Relaxed structures: R-3 Ba2BiSbO6(01-12) on Fm-3m NaBr(100)

1 cell of Ba2BiSbO6(01-12) on 2 of NaBr(100), with [2-1-10] along [001]; the film is strained by −2.1% and −2.9% in the plane and +2.2% along its normal. The learned potential PET-MAD placed the film on the substrate, for up to three pairs of terminations. DFT then relaxed up to 6 Å on each side of the interface, with the rest of the substrate held and the rest of the film rigid, and the same atoms of each slab alone.

The interface (10 Ba, 5 Bi, 14 Br, 14 Na, 30 O and 5 Sb atoms), relaxed in r2SCAN+rVV10:
78
Lattice="4.165 4.165 0 -4.165 4.165 0 0 0 56" pbc="T T F"
Br -2.081 6.242 7.174
Br 2.084 6.242 7.174
Na -4.162 4.162 7.304
Na 0.003 4.162 7.304
Na -2.074 2.085 10.165
Br 0 4.162 10.202
Na -2.074 6.25 10.165
Br 0 8.327 10.202
Na 0 0 13.135
Br -2.083 2.083 13.135
Br 2.083 2.083 13.135
Na 0 4.165 13.135
Br 0 0 16.08
Na -2.082 2.082 16.08
Na 2.083 2.083 16.08
Br 0 4.165 16.08
Na 0 0 19.025
Br -2.082 2.082 19.025
Br 2.083 2.083 19.025
Na 0 4.165 19.025
Na 2.043 6.203 21.894
Br -0.013 8.312 21.91
Br -0.044 4.116 22.023
Na -2.093 6.232 22.064
Na 0.002 8.311 24.692
Br 1.952 6.104 24.811
Br -2.087 6.227 25.117
Na -0.236 3.914 25.56
O -0.223 3.834 27.804
Ba 1.681 5.701 27.985
Sb -0.379 3.663 29.724
Bi -0.394 7.806 29.672
O -0.407 1.685 29.752
O -2.357 3.537 29.756
O 1.591 3.762 30.001
O -0.344 5.634 29.998
O -0.498 3.562 31.747
Ba -2.47 5.726 31.757
Ba 1.714 5.739 31.862
O -0.294 7.921 31.852
O 1.821 3.314 33.833
O -0.053 5.893 33.875
Bi -0.41 3.662 33.979
Sb -0.411 7.827 33.979
O -0.767 1.431 34.085
O -2.643 4.006 34.125
O -0.545 7.715 35.993
Ba -2.506 5.76 36.168
Ba 1.647 5.763 36.156
O -0.314 3.81 36.33
O -0.089 1.763 38.24
O -2.38 3.35 38.198
Sb -0.447 3.698 38.344
Bi -0.446 7.863 38.344
O -0.802 5.631 38.449
O 1.486 4.042 38.49
O -0.58 3.586 40.358
Ba 1.612 1.634 40.521
Ba 1.623 5.796 40.533
O 3.816 3.846 40.695
O 1.749 3.386 42.563
O -0.125 5.964 42.604
Bi -0.482 3.734 42.708
Sb 3.682 3.733 42.709
O -0.838 1.502 42.814
O -2.715 4.078 42.854
O 3.545 3.62 44.813
Ba 1.556 5.821 44.834
Ba 1.58 1.669 44.933
O -0.379 3.864 44.947
O -0.536 1.769 46.671
O -2.485 3.615 46.681
Sb -0.511 3.742 46.975
Bi 3.666 3.756 47.008
O 1.467 3.892 46.964
O -0.497 5.723 46.966
Ba 1.634 5.903 48.758
O -0.711 3.532 48.879

The strained slab of R-3 Ba2BiSbO6(01-12) alone (10 Ba, 5 Bi, 30 O and 5 Sb atoms), relaxed in r2SCAN+rVV10:
50
Lattice="4.165 4.165 0 -4.165 4.165 0 0 0 34.56" pbc="T T F"
O -0.221 3.813 6.76
Ba 1.596 5.606 6.88
Bi -0.442 7.752 8.613
O -0.453 1.623 8.669
O -2.409 3.455 8.661
Sb -0.428 3.603 8.66
O -0.4 5.581 8.948
O 1.548 3.721 8.953
O -0.559 3.497 10.68
Ba -2.516 5.675 10.698
Ba 1.667 5.688 10.795
O -0.33 7.874 10.795
O 1.775 3.265 12.771
O -0.099 5.843 12.813
Bi -0.456 3.612 12.917
Sb -0.457 7.777 12.917
O -0.812 1.381 13.023
O -2.689 3.957 13.063
O -0.59 7.665 14.931
Ba -2.552 5.711 15.106
Ba 1.602 5.714 15.094
O -0.359 3.761 15.268
O -2.426 3.301 17.136
O -0.135 1.714 17.178
Sb -0.493 3.648 17.282
Bi -0.492 7.813 17.282
O 1.44 3.992 17.428
O -0.848 5.582 17.387
O -0.626 3.536 19.296
Ba 1.566 1.585 19.459
Ba 1.577 5.746 19.471
O 3.77 3.797 19.633
O 1.703 3.336 21.501
O -0.171 5.915 21.542
Bi -0.527 3.684 21.646
Sb 3.636 3.684 21.647
O -0.884 1.453 21.752
O -2.76 4.028 21.792
O 3.499 3.57 23.751
Ba 1.511 5.771 23.772
Ba 1.534 1.619 23.871
O -0.424 3.815 23.885
O -0.581 1.719 25.609
O -2.53 3.565 25.619
Sb -0.557 3.692 25.913
Bi 3.621 3.707 25.946
O 1.421 3.842 25.902
O -0.542 5.673 25.904
Ba 1.589 5.853 27.697
O -0.757 3.482 27.816

The interface (10 Ba, 5 Bi, 14 Br, 14 Na, 30 O and 5 Sb atoms), relaxed in r2SCAN+rVV10:
78
Lattice="4.165 4.165 0 -4.165 4.165 0 0 0 56" pbc="T T F"
Br -2.081 6.242 7.085
Br 2.084 6.242 7.085
Na -4.162 4.162 7.215
Na 0.003 4.162 7.215
Na -2.074 2.085 10.076
Br 0 4.162 10.113
Na -2.074 6.25 10.076
Br 0 8.327 10.113
Na 0 0 13.046
Br -2.083 2.083 13.046
Br 2.083 2.083 13.046
Na 0 4.165 13.046
Br 0 0 15.991
Na -2.082 2.082 15.991
Na 2.083 2.083 15.991
Br 0 4.165 15.991
Na 0 0 18.936
Br -2.082 2.082 18.936
Br 2.083 2.083 18.936
Na 0 4.165 18.936
Na -2.09 6.237 21.828
Br -0.007 8.32 21.827
Br -0.005 4.157 21.952
Na 2.078 6.24 21.971
Na -0.036 8.288 24.591
Br -2.104 6.217 24.813
Br 2.057 6.217 25.03
Na -0.019 4.13 25.588
O -0.185 3.981 27.828
Ba -2.337 5.955 28.004
Bi 3.866 3.867 29.7
O -0.155 1.892 29.812
O -2.269 3.899 29.787
Sb -0.285 3.871 29.752
O 1.682 3.834 30.023
O -0.405 5.842 30.009
O -0.416 3.77 31.778
Ba 1.789 5.942 31.79
O 3.951 3.957 31.884
Ba -2.384 5.924 31.883
O 1.908 3.529 33.861
O 0.034 6.107 33.903
Bi -0.322 3.876 34.007
Sb 3.841 3.876 34.007
O -0.679 1.645 34.112
O -2.555 4.22 34.153
O 3.708 3.764 36.021
Ba 1.746 1.809 36.196
Ba 1.735 5.978 36.184
O -0.226 4.025 36.358
O -2.292 3.564 38.226
O -0.002 1.978 38.267
Sb -0.359 3.912 38.372
Bi 3.807 3.912 38.371
O 1.574 4.256 38.517
O -0.715 5.846 38.477
O -0.493 3.8 40.385
Ba 1.699 1.849 40.548
Ba 1.711 6.01 40.561
O 3.904 4.06 40.722
O 1.837 3.6 42.59
O -0.037 6.178 42.632
Bi -0.394 3.948 42.736
Sb 3.77 3.948 42.736
O -0.75 1.716 42.842
O -2.627 4.292 42.882
O 3.657 3.832 44.837
Ba 1.669 1.899 44.869
Ba 1.651 6.054 44.948
O -0.325 4.122 44.977
O -0.3 1.99 46.689
O -2.41 3.963 46.748
O 1.546 3.946 46.931
Sb -0.448 3.966 47.004
Bi 3.736 3.966 47.035
O -0.625 5.942 47.019
Ba 1.502 1.963 48.794
O -0.425 3.742 48.916

The strained slab of R-3 Ba2BiSbO6(01-12) alone (10 Ba, 5 Bi, 30 O and 5 Sb atoms), relaxed in r2SCAN+rVV10:
50
Lattice="4.165 4.165 0 -4.165 4.165 0 0 0 34.56" pbc="T T F"
O -0.055 3.784 6.753
Ba 1.722 1.877 6.88
O -2.292 3.91 8.597
Bi 3.836 3.877 8.61
Sb -0.308 3.867 8.656
O -0.166 1.881 8.803
O -0.436 5.842 8.823
O 1.663 3.838 8.999
O -0.493 3.822 10.675
Ba 1.765 5.945 10.702
Ba -2.389 5.914 10.788
O -0.204 8.083 10.793
O 1.894 3.519 12.769
O 0.02 6.097 12.81
Bi -0.337 3.866 12.914
Sb 3.827 3.866 12.914
O -0.693 1.635 13.02
O -2.57 4.21 13.06
O 3.693 3.754 14.928
Ba 1.732 1.8 15.103
Ba 1.721 5.968 15.091
O -0.24 4.015 15.265
O -2.307 3.554 17.133
O -0.016 1.968 17.175
Sb -0.374 3.902 17.279
Bi 3.792 3.902 17.279
O 1.559 4.246 17.425
O -0.729 5.836 17.384
O -0.507 3.79 19.293
Ba 1.685 1.839 19.456
Ba 1.696 6 19.468
O 3.889 4.051 19.63
O 1.822 3.59 21.498
O -0.052 6.169 21.539
Bi -0.409 3.938 21.643
Sb 3.755 3.938 21.644
O -0.765 1.707 21.749
O -2.642 4.282 21.79
O 3.643 3.822 23.745
Ba 1.655 1.889 23.776
O -0.34 4.112 23.884
Ba 1.636 6.044 23.855
O -0.314 1.98 25.597
O -2.425 3.953 25.655
O 1.532 3.937 25.838
Sb -0.462 3.956 25.911
Bi 3.721 3.956 25.942
O -0.639 5.933 25.926
Ba 1.487 1.953 27.701
O -0.439 3.732 27.823
